Relaxed structures from a DFT study of the reaction BH2* → BH* + H* (decomposition of an adsorbed fragment; the group's H moves to a surface Si atom that is three or more bonds from its site, and its B atom bonds to a surface Si atom that is two bonds from its site) at the two atoms of one dimer (Si-BH2 and Si-H) on otherwise clean Si(001)-2×1, with one Ge atom just under the site

They can include metastable forms and reference structures, such as a clean host or a free molecule. Learned potentials proposed many of the starting structures, and made any amorphous part.

A slab (BGeH35Si111), relaxed in r2SCAN+rVV10 with the first 64 atoms held:
148
Lattice="15.3748 0 0 0 15.3748 0 0 0 22.5" pbc="T T F"
H 1.922 0.789 6
H 5.766 0.789 6
H 9.609 0.789 6
H 13.453 0.789 6
H 1.922 3.055 6
H 5.766 3.055 6
H 9.609 3.055 6
H 13.453 3.055 6
H 1.922 4.633 6
H 5.766 4.633 6
H 9.609 4.633 6
H 13.453 4.633 6
H 1.922 6.899 6
H 5.766 6.899 6
H 9.609 6.899 6
H 13.453 6.899 6
H 1.922 8.476 6
H 5.766 8.476 6
H 9.609 8.476 6
H 13.453 8.476 6
H 1.922 10.742 6
H 5.766 10.742 6
H 9.609 10.742 6
H 13.453 10.742 6
H 1.922 12.32 6
H 5.766 12.32 6
H 9.609 12.32 6
H 13.453 12.32 6
H 1.922 14.586 6
H 5.766 14.586 6
H 9.609 14.586 6
H 13.453 14.586 6
Si 1.922 1.922 6.968
Si 5.766 1.922 6.968
Si 9.609 1.922 6.968
Si 13.453 1.922 6.968
Si 1.922 5.766 6.968
Si 5.766 5.766 6.968
Si 9.609 5.766 6.968
Si 13.453 5.766 6.968
Si 1.922 9.609 6.968
Si 5.766 9.609 6.968
Si 9.609 9.609 6.968
Si 13.453 9.609 6.968
Si 1.922 13.453 6.968
Si 5.766 13.453 6.968
Si 9.609 13.453 6.968
Si 13.453 13.453 6.968
Si 0 1.922 8.327
Si 3.844 1.922 8.327
Si 7.687 1.922 8.327
Si 11.531 1.922 8.327
Si 0 5.766 8.327
Si 3.844 5.766 8.327
Si 7.687 5.766 8.327
Si 11.531 5.766 8.327
Si 0 9.609 8.327
Si 3.844 9.609 8.327
Si 7.687 9.609 8.327
Si 11.531 9.609 8.327
Si 0 13.453 8.327
Si 3.844 13.453 8.327
Si 7.687 13.453 8.327
Si 11.531 13.453 8.327
Si 15.327 0.003 9.673
Si 3.895 3.847 9.692
Si 7.663 3.847 9.701
Si 15.355 3.843 9.692
Si 11.574 3.851 9.706
Si 3.841 7.681 9.672
Si 7.63 7.689 9.683
Si 11.569 7.68 9.676
Si 15.332 7.683 9.671
Si 3.877 11.54 9.666
Si 7.654 11.53 9.676
Si 11.597 11.537 9.673
Si 15.373 11.535 9.676
Si 3.874 15.373 9.687
Si 7.636 15.366 9.698
Si 11.543 15.366 9.7
Si 1.904 0.007 10.934
Si 9.605 7.647 10.927
Si 9.633 11.524 10.917
Si 1.942 3.857 10.96
Si 9.615 3.856 10.993
Si 1.891 7.685 10.953
Si 1.946 11.523 10.959
Si 9.582 15.342 10.995
Si 13.441 0.018 11.126
Si 5.719 7.672 11.107
Si 13.455 7.664 11.119
Si 13.493 11.537 11.113
Si 5.754 11.554 11.102
Si 5.785 3.859 11.16
Si 13.473 3.852 11.153
Si 5.752 15.373 11.16
Si 9.688 9.592 12.201
Si 1.919 1.92 12.264
Si 9.598 1.911 12.307
Si 1.92 5.77 12.287
Si 9.611 5.786 12.337
Si 1.955 9.606 12.28
Si 9.529 13.378 12.331
Si 1.919 13.464 12.255
Si 5.657 9.617 12.445
Si 13.575 9.605 12.48
Si 13.519 13.464 12.509
Si 5.749 1.929 12.561
Si 13.471 1.922 12.558
Si 5.684 5.793 12.568
Si 13.474 5.769 12.57
Si 5.745 13.44 12.567
Si 7.755 9.642 13.479
Si 11.558 9.542 13.683
Si 0.123 1.824 13.809
Si 7.773 1.834 13.822
Si 3.724 2.038 13.811
Si 11.44 2.033 13.82
Si 3.674 5.745 13.825
Si 11.429 5.73 13.813
Si 0.117 5.907 13.831
Si 0.155 9.466 13.822
Si 3.713 9.634 13.82
Si 3.718 13.351 13.801
Si 11.496 13.48 13.761
Si 0.135 13.566 13.81
Ge 7.712 5.938 13.917
Si 7.742 13.433 13.898
Si 2.848 0.008 14.543
Si 10.456 0.045 14.544
Si 0.996 3.871 14.526
Si 1.002 11.513 14.514
Si 10.622 11.484 14.489
Si 8.687 3.861 14.6
Si 3.083 7.694 15.021
Si 10.898 7.713 14.982
Si 8.526 7.94 15.067
Si 8.352 11.397 15.051
Si 3.213 3.872 15.228
Si 10.913 3.873 15.214
Si 3.22 11.512 15.209
Si 8.26 15.349 15.237
Si 0.625 0.008 15.274
Si 0.649 7.689 15.328
B 7.619 9.612 15.599
H 6.442 9.597 15.824
H 3.751 7.695 16.358
H 11.45 7.803 16.363

A slab (BGeH35Si111), relaxed in r2SCAN+rVV10 with the first 64 atoms held:
148
Lattice="15.3748 0 0 0 15.3748 0 0 0 22.5" pbc="T T F"
H 1.922 0.789 6
H 5.766 0.789 6
H 9.609 0.789 6
H 13.453 0.789 6
H 1.922 3.055 6
H 5.766 3.055 6
H 9.609 3.055 6
H 13.453 3.055 6
H 1.922 4.633 6
H 5.766 4.633 6
H 9.609 4.633 6
H 13.453 4.633 6
H 1.922 6.899 6
H 5.766 6.899 6
H 9.609 6.899 6
H 13.453 6.899 6
H 1.922 8.476 6
H 5.766 8.476 6
H 9.609 8.476 6
H 13.453 8.476 6
H 1.922 10.742 6
H 5.766 10.742 6
H 9.609 10.742 6
H 13.453 10.742 6
H 1.922 12.32 6
H 5.766 12.32 6
H 9.609 12.32 6
H 13.453 12.32 6
H 1.922 14.586 6
H 5.766 14.586 6
H 9.609 14.586 6
H 13.453 14.586 6
Si 1.922 1.922 6.968
Si 5.766 1.922 6.968
Si 9.609 1.922 6.968
Si 13.453 1.922 6.968
Si 1.922 5.766 6.968
Si 5.766 5.766 6.968
Si 9.609 5.766 6.968
Si 13.453 5.766 6.968
Si 1.922 9.609 6.968
Si 5.766 9.609 6.968
Si 9.609 9.609 6.968
Si 13.453 9.609 6.968
Si 1.922 13.453 6.968
Si 5.766 13.453 6.968
Si 9.609 13.453 6.968
Si 13.453 13.453 6.968
Si 0 1.922 8.327
Si 3.844 1.922 8.327
Si 7.687 1.922 8.327
Si 11.531 1.922 8.327
Si 0 5.766 8.327
Si 3.844 5.766 8.327
Si 7.687 5.766 8.327
Si 11.531 5.766 8.327
Si 0 9.609 8.327
Si 3.844 9.609 8.327
Si 7.687 9.609 8.327
Si 11.531 9.609 8.327
Si 0 13.453 8.327
Si 3.844 13.453 8.327
Si 7.687 13.453 8.327
Si 11.531 13.453 8.327
Si 3.861 0.001 9.691
Si 7.627 0.004 9.693
Si 11.526 0.005 9.698
Si 3.904 3.841 9.675
Si 7.671 3.846 9.684
Si 11.605 3.834 9.668
Si 15.362 3.844 9.685
Si 3.863 7.689 9.682
Si 7.64 7.684 9.686
Si 11.574 7.7 9.667
Si 15.32 7.688 9.68
Si 3.899 11.531 9.683
Si 7.666 11.53 9.692
Si 11.567 11.524 9.7
Si 15.345 11.532 9.686
Si 15.308 15.372 9.677
Si 1.956 3.844 10.941
Si 9.655 3.826 10.917
Si 1.898 7.687 10.942
Si 9.618 7.714 10.916
Si 1.942 11.531 10.938
Si 1.885 15.373 10.938
Si 9.563 0.028 10.988
Si 9.611 11.511 10.986
Si 5.782 3.836 11.131
Si 13.483 3.845 11.135
Si 5.74 7.688 11.133
Si 13.44 7.694 11.136
Si 5.785 11.536 11.142
Si 13.466 11.529 11.144
Si 13.421 15.364 11.13
Si 5.738 0.003 11.153
Si 9.793 5.772 12.15
Si 1.911 1.92 12.264
Si 9.549 1.964 12.321
Si 1.944 5.765 12.271
Si 1.907 9.61 12.266
Si 9.601 9.578 12.322
Si 1.906 13.452 12.267
Si 9.588 13.456 12.29
Si 13.462 1.911 12.524
Si 5.738 5.762 12.524
Si 13.479 5.769 12.538
Si 5.735 9.607 12.544
Si 5.751 1.928 12.563
Si 13.435 9.611 12.554
Si 5.755 13.453 12.561
Si 13.435 13.452 12.554
Ge 7.925 5.755 13.54
Si 0.097 1.81 13.8
Si 3.72 2.024 13.801
Si 11.439 1.954 13.769
Si 3.746 5.653 13.829
Si 11.462 5.77 13.783
Si 0.123 5.874 13.794
Si 0.091 9.501 13.8
Si 7.728 9.497 13.838
Si 3.715 9.718 13.8
Si 11.408 9.662 13.816
Si 3.72 13.343 13.804
Si 11.407 13.344 13.819
Si 0.089 13.557 13.804
Si 7.777 13.554 13.826
Si 7.748 1.927 13.865
Si 0.986 3.839 14.535
Si 2.846 7.685 14.542
Si 0.976 11.529 14.537
Si 2.83 15.371 14.535
Si 10.492 15.355 14.545
Si 8.677 11.521 14.567
Si 10.788 3.842 14.994
Si 10.857 7.713 14.994
Si 8.385 3.887 15.083
Si 8.456 7.612 15.115
Si 8.284 0.032 15.237
Si 10.897 11.508 15.233
Si 3.206 3.831 15.271
Si 0.621 7.687 15.26
Si 3.2 11.531 15.265
Si 0.606 15.372 15.265
B 8.192 5.752 15.751
H 9.359 5.768 16.065
H 11.358 3.857 16.373
H 11.399 7.657 16.384

A slab (BGeH35Si111), relaxed in r2SCAN+rVV10 with the first 64 atoms held:
148
Lattice="15.3748 0 0 0 15.3748 0 0 0 22.5" pbc="T T F"
H 1.922 0.789 6
H 5.766 0.789 6
H 9.609 0.789 6
H 13.453 0.789 6
H 1.922 3.055 6
H 5.766 3.055 6
H 9.609 3.055 6
H 13.453 3.055 6
H 1.922 4.633 6
H 5.766 4.633 6
H 9.609 4.633 6
H 13.453 4.633 6
H 1.922 6.899 6
H 5.766 6.899 6
H 9.609 6.899 6
H 13.453 6.899 6
H 1.922 8.476 6
H 5.766 8.476 6
H 9.609 8.476 6
H 13.453 8.476 6
H 1.922 10.742 6
H 5.766 10.742 6
H 9.609 10.742 6
H 13.453 10.742 6
H 1.922 12.32 6
H 5.766 12.32 6
H 9.609 12.32 6
H 13.453 12.32 6
H 1.922 14.586 6
H 5.766 14.586 6
H 9.609 14.586 6
H 13.453 14.586 6
Si 1.922 1.922 6.968
Si 5.766 1.922 6.968
Si 9.609 1.922 6.968
Si 13.453 1.922 6.968
Si 1.922 5.766 6.968
Si 5.766 5.766 6.968
Si 9.609 5.766 6.968
Si 13.453 5.766 6.968
Si 1.922 9.609 6.968
Si 5.766 9.609 6.968
Si 9.609 9.609 6.968
Si 13.453 9.609 6.968
Si 1.922 13.453 6.968
Si 5.766 13.453 6.968
Si 9.609 13.453 6.968
Si 13.453 13.453 6.968
Si 0 1.922 8.327
Si 3.844 1.922 8.327
Si 7.687 1.922 8.327
Si 11.531 1.922 8.327
Si 0 5.766 8.327
Si 3.844 5.766 8.327
Si 7.687 5.766 8.327
Si 11.531 5.766 8.327
Si 0 9.609 8.327
Si 3.844 9.609 8.327
Si 7.687 9.609 8.327
Si 11.531 9.609 8.327
Si 0 13.453 8.327
Si 3.844 13.453 8.327
Si 7.687 13.453 8.327
Si 11.531 13.453 8.327
Si 3.874 0.004 9.7
Si 7.634 0.005 9.699
Si 11.528 0.007 9.701
Si 15.312 -0.001 9.68
Si 3.889 3.832 9.662
Si 7.669 3.844 9.678
Si 11.6 3.836 9.67
Si 15.362 3.841 9.679
Si 3.848 7.698 9.67
Si 7.636 7.686 9.68
Si 11.566 7.699 9.67
Si 15.32 7.692 9.674
Si 3.912 11.527 9.692
Si 7.671 11.528 9.696
Si 11.567 11.522 9.704
Si 15.349 11.531 9.689
Si 1.892 -0.001 10.939
Si 1.951 3.84 10.94
Si 9.647 3.829 10.921
Si 1.893 7.692 10.941
Si 9.607 7.714 10.923
Si 1.949 11.533 10.939
Si 9.568 0.033 11.001
Si 9.613 11.507 10.998
Si 5.764 3.809 11.099
Si 13.487 3.838 11.125
Si 5.723 7.713 11.103
Si 13.443 7.702 11.125
Si 13.423 15.367 11.134
Si 5.756 0.014 11.176
Si 5.802 11.523 11.164
Si 13.467 11.527 11.15
Si 9.754 5.772 12.166
Si 1.919 1.919 12.268
Si 9.553 1.973 12.336
Si 1.938 5.765 12.261
Si 1.916 9.613 12.269
Si 9.597 9.572 12.34
Si 1.916 13.453 12.269
Si 9.595 13.456 12.294
Si 5.67 5.758 12.412
Si 13.464 1.916 12.532
Si 13.51 5.771 12.502
Si 5.784 1.948 12.599
Si 5.77 9.587 12.58
Si 13.438 9.606 12.562
Si 5.769 13.451 12.572
Si 13.441 13.453 12.556
Ge 7.798 5.748 13.441
Si 11.496 5.775 13.721
Si 0.103 1.807 13.803
Si 3.731 2.033 13.807
Si 11.439 1.974 13.78
Si 3.745 5.656 13.804
Si 0.127 5.873 13.788
Si 0.099 9.499 13.803
Si 11.407 9.644 13.828
Si 3.73 9.721 13.805
Si 3.729 13.347 13.807
Si 11.413 13.347 13.819
Si 7.794 13.542 13.836
Si 0.098 13.556 13.803
Si 7.795 1.99 13.932
Si 7.769 9.434 13.911
Si 2.843 0.003 14.538
Si 0.986 3.838 14.528
Si 2.856 7.688 14.531
Si 0.982 11.527 14.538
Si 8.69 11.496 14.589
Si 10.509 15.364 14.563
Si 10.842 3.907 14.979
Si 10.889 7.654 14.977
Si 8.461 4.019 15.076
Si 8.509 7.467 15.092
Si 8.306 0.035 15.233
Si 10.911 11.505 15.227
Si 3.205 3.845 15.261
Si 0.634 7.681 15.255
Si 3.205 11.534 15.268
Si 0.619 15.37 15.264
B 7.62 5.757 15.64
H 6.439 5.769 15.841
H 11.434 3.923 16.348
H 11.441 7.591 16.363

A slab (BGeH35Si111), relaxed in r2SCAN+rVV10 with the first 64 atoms held:
148
Lattice="15.3748 0 0 0 15.3748 0 0 0 22.5" pbc="T T F"
H 1.922 0.789 6
H 5.766 0.789 6
H 9.609 0.789 6
H 13.453 0.789 6
H 1.922 3.055 6
H 5.766 3.055 6
H 9.609 3.055 6
H 13.453 3.055 6
H 1.922 4.633 6
H 5.766 4.633 6
H 9.609 4.633 6
H 13.453 4.633 6
H 1.922 6.899 6
H 5.766 6.899 6
H 9.609 6.899 6
H 13.453 6.899 6
H 1.922 8.476 6
H 5.766 8.476 6
H 9.609 8.476 6
H 13.453 8.476 6
H 1.922 10.742 6
H 5.766 10.742 6
H 9.609 10.742 6
H 13.453 10.742 6
H 1.922 12.32 6
H 5.766 12.32 6
H 9.609 12.32 6
H 13.453 12.32 6
H 1.922 14.586 6
H 5.766 14.586 6
H 9.609 14.586 6
H 13.453 14.586 6
Si 1.922 1.922 6.968
Si 5.766 1.922 6.968
Si 9.609 1.922 6.968
Si 13.453 1.922 6.968
Si 1.922 5.766 6.968
Si 5.766 5.766 6.968
Si 9.609 5.766 6.968
Si 13.453 5.766 6.968
Si 1.922 9.609 6.968
Si 5.766 9.609 6.968
Si 9.609 9.609 6.968
Si 13.453 9.609 6.968
Si 1.922 13.453 6.968
Si 5.766 13.453 6.968
Si 9.609 13.453 6.968
Si 13.453 13.453 6.968
Si 0 1.922 8.327
Si 3.844 1.922 8.327
Si 7.687 1.922 8.327
Si 11.531 1.922 8.327
Si 0 5.766 8.327
Si 3.844 5.766 8.327
Si 7.687 5.766 8.327
Si 11.531 5.766 8.327
Si 0 9.609 8.327
Si 3.844 9.609 8.327
Si 7.687 9.609 8.327
Si 11.531 9.609 8.327
Si 0 13.453 8.327
Si 3.844 13.453 8.327
Si 7.687 13.453 8.327
Si 11.531 13.453 8.327
Si 15.314 0.002 9.68
Si 3.908 3.846 9.688
Si 7.671 3.847 9.695
Si 15.346 3.844 9.689
Si 11.569 3.852 9.704
Si 3.849 7.68 9.67
Si 7.639 7.687 9.681
Si 11.562 7.679 9.675
Si 15.319 7.684 9.675
Si 3.893 11.541 9.664
Si 7.671 11.532 9.677
Si 11.596 11.537 9.674
Si 15.363 11.534 9.679
Si 3.873 15.371 9.698
Si 7.633 15.371 9.697
Si 11.531 15.368 9.7
Si 1.893 0.002 10.941
Si 1.947 3.843 10.938
Si 1.892 7.686 10.94
Si 9.604 7.667 10.935
Si 1.954 11.536 10.938
Si 9.643 11.535 10.928
Si 9.614 3.864 10.996
Si 9.57 15.343 10.995
Si 13.425 0.008 11.135
Si 5.726 7.67 11.101
Si 13.441 7.674 11.127
Si 13.487 11.539 11.125
Si 5.771 11.56 11.1
Si 5.797 3.846 11.155
Si 13.467 3.85 11.153
Si 5.755 15.364 11.17
Si 9.717 9.602 12.203
Si 1.918 1.924 12.268
Si 9.599 1.916 12.293
Si 1.906 5.764 12.265
Si 9.61 5.797 12.332
Si 1.944 9.612 12.261
Si 9.554 13.402 12.326
Si 1.92 13.455 12.268
Si 5.713 9.616 12.431
Si 13.511 9.608 12.505
Si 13.465 13.461 12.534
Si 5.769 1.924 12.569
Si 13.444 1.921 12.557
Si 5.729 5.784 12.553
Si 13.437 5.77 12.567
Si 5.781 13.429 12.586
Si 7.799 9.638 13.483
Si 11.495 9.607 13.724
Si 0.103 1.821 13.804
Si 7.795 1.821 13.83
Si 3.733 2.033 13.806
Si 11.417 2.027 13.823
Si 3.714 5.655 13.8
Si 11.407 5.729 13.831
Si 0.098 5.879 13.805
Si 0.133 9.504 13.789
Si 3.76 9.72 13.797
Si 3.735 13.341 13.801
Si 11.434 13.407 13.776
Si 0.107 13.564 13.806
Ge 7.732 5.932 13.935
Si 7.788 13.398 13.911
Si 2.855 -0.001 14.534
Si 0.985 3.85 14.542
Si 2.859 7.695 14.528
Si 1.001 11.536 14.532
Si 10.5 0.014 14.564
Si 8.701 3.848 14.61
Si 10.898 7.725 14.979
Si 8.45 11.368 15.037
Si 10.832 11.476 14.976
Si 8.521 7.947 15.083
Si 10.924 3.866 15.238
Si 8.293 15.335 15.238
Si 0.632 0.006 15.258
Si 3.21 3.845 15.269
Si 0.638 7.696 15.258
Si 3.226 11.529 15.262
B 7.623 9.639 15.614
H 6.437 9.617 15.797
H 11.441 7.78 16.368
H 11.4 11.469 16.356

A slab (BGeH35Si111), relaxed in r2SCAN+rVV10 with the first 64 atoms held:
148
Lattice="15.3748 0 0 0 15.3748 0 0 0 22.5" pbc="T T F"
H 1.922 0.789 6
H 5.766 0.789 6
H 9.609 0.789 6
H 13.453 0.789 6
H 1.922 3.055 6
H 5.766 3.055 6
H 9.609 3.055 6
H 13.453 3.055 6
H 1.922 4.633 6
H 5.766 4.633 6
H 9.609 4.633 6
H 13.453 4.633 6
H 1.922 6.899 6
H 5.766 6.899 6
H 9.609 6.899 6
H 13.453 6.899 6
H 1.922 8.476 6
H 5.766 8.476 6
H 9.609 8.476 6
H 13.453 8.476 6
H 1.922 10.742 6
H 5.766 10.742 6
H 9.609 10.742 6
H 13.453 10.742 6
H 1.922 12.32 6
H 5.766 12.32 6
H 9.609 12.32 6
H 13.453 12.32 6
H 1.922 14.586 6
H 5.766 14.586 6
H 9.609 14.586 6
H 13.453 14.586 6
Si 1.922 1.922 6.968
Si 5.766 1.922 6.968
Si 9.609 1.922 6.968
Si 13.453 1.922 6.968
Si 1.922 5.766 6.968
Si 5.766 5.766 6.968
Si 9.609 5.766 6.968
Si 13.453 5.766 6.968
Si 1.922 9.609 6.968
Si 5.766 9.609 6.968
Si 9.609 9.609 6.968
Si 13.453 9.609 6.968
Si 1.922 13.453 6.968
Si 5.766 13.453 6.968
Si 9.609 13.453 6.968
Si 13.453 13.453 6.968
Si 0 1.922 8.327
Si 3.844 1.922 8.327
Si 7.687 1.922 8.327
Si 11.531 1.922 8.327
Si 0 5.766 8.327
Si 3.844 5.766 8.327
Si 7.687 5.766 8.327
Si 11.531 5.766 8.327
Si 0 9.609 8.327
Si 3.844 9.609 8.327
Si 7.687 9.609 8.327
Si 11.531 9.609 8.327
Si 0 13.453 8.327
Si 3.844 13.453 8.327
Si 7.687 13.453 8.327
Si 11.531 13.453 8.327
Si 3.86 0 9.687
Si 15.31 0.003 9.678
Si 3.894 3.842 9.678
Si 7.667 3.846 9.69
Si 11.569 3.849 9.699
Si 15.343 3.842 9.687
Si 3.863 7.69 9.683
Si 7.641 7.689 9.687
Si 11.571 7.677 9.671
Si 15.319 7.687 9.681
Si 3.908 11.531 9.677
Si 7.673 11.53 9.682
Si 11.603 11.539 9.671
Si 15.363 11.531 9.686
Si 7.627 15.372 9.691
Si 11.53 15.37 9.697
Si 1.887 0.002 10.94
Si 1.939 3.842 10.937
Si 1.897 7.691 10.942
Si 9.616 7.667 10.925
Si 1.958 11.531 10.942
Si 9.652 11.54 10.92
Si 9.614 3.862 10.984
Si 9.567 15.35 10.982
Si 13.423 0.011 11.132
Si 5.779 3.835 11.131
Si 5.743 7.697 11.133
Si 13.438 7.681 11.138
Si 5.789 11.53 11.133
Si 13.483 11.533 11.137
Si 5.737 15.373 11.147
Si 13.464 3.846 11.151
Si 9.747 9.603 12.179
Si 1.915 1.923 12.268
Si 9.593 1.918 12.288
Si 1.897 5.765 12.261
Si 9.614 5.793 12.313
Si 1.95 9.611 12.274
Si 9.55 13.413 12.31
Si 1.915 13.454 12.266
Si 5.695 5.765 12.514
Si 5.781 9.613 12.549
Si 13.478 9.608 12.539
Si 5.749 13.444 12.549
Si 13.464 13.466 12.528
Si 5.756 1.924 12.555
Si 13.438 1.92 12.561
Si 13.432 5.766 12.56
Si 7.93 9.629 13.581
Si 0.099 1.814 13.804
Si 7.777 1.814 13.818
Si 3.729 2.035 13.806
Si 11.408 2.03 13.827
Si 3.701 5.656 13.793
Si 11.405 5.714 13.823
Si 0.091 5.874 13.8
Si 0.125 9.501 13.796
Si 11.456 9.61 13.78
Si 3.762 9.724 13.827
Si 3.726 13.345 13.799
Si 11.433 13.431 13.764
Si 7.744 13.459 13.843
Si 0.104 13.564 13.804
Ge 7.692 5.873 13.857
Si 2.854 0.002 14.539
Si 10.473 0.025 14.548
Si 0.982 3.845 14.535
Si 2.853 7.696 14.538
Si 0.994 11.533 14.535
Si 8.689 3.829 14.587
Si 10.861 7.671 14.999
Si 8.386 11.493 15.034
Si 10.788 11.54 14.986
Si 8.462 7.808 15.108
Si 10.91 3.866 15.248
Si 8.259 15.339 15.239
Si 0.63 0.002 15.262
Si 3.204 3.847 15.267
Si 0.629 7.688 15.259
Si 3.216 11.542 15.273
B 8.13 9.651 15.709
H 9.293 9.62 16.042
H 11.399 7.724 16.39
H 11.337 11.527 16.374
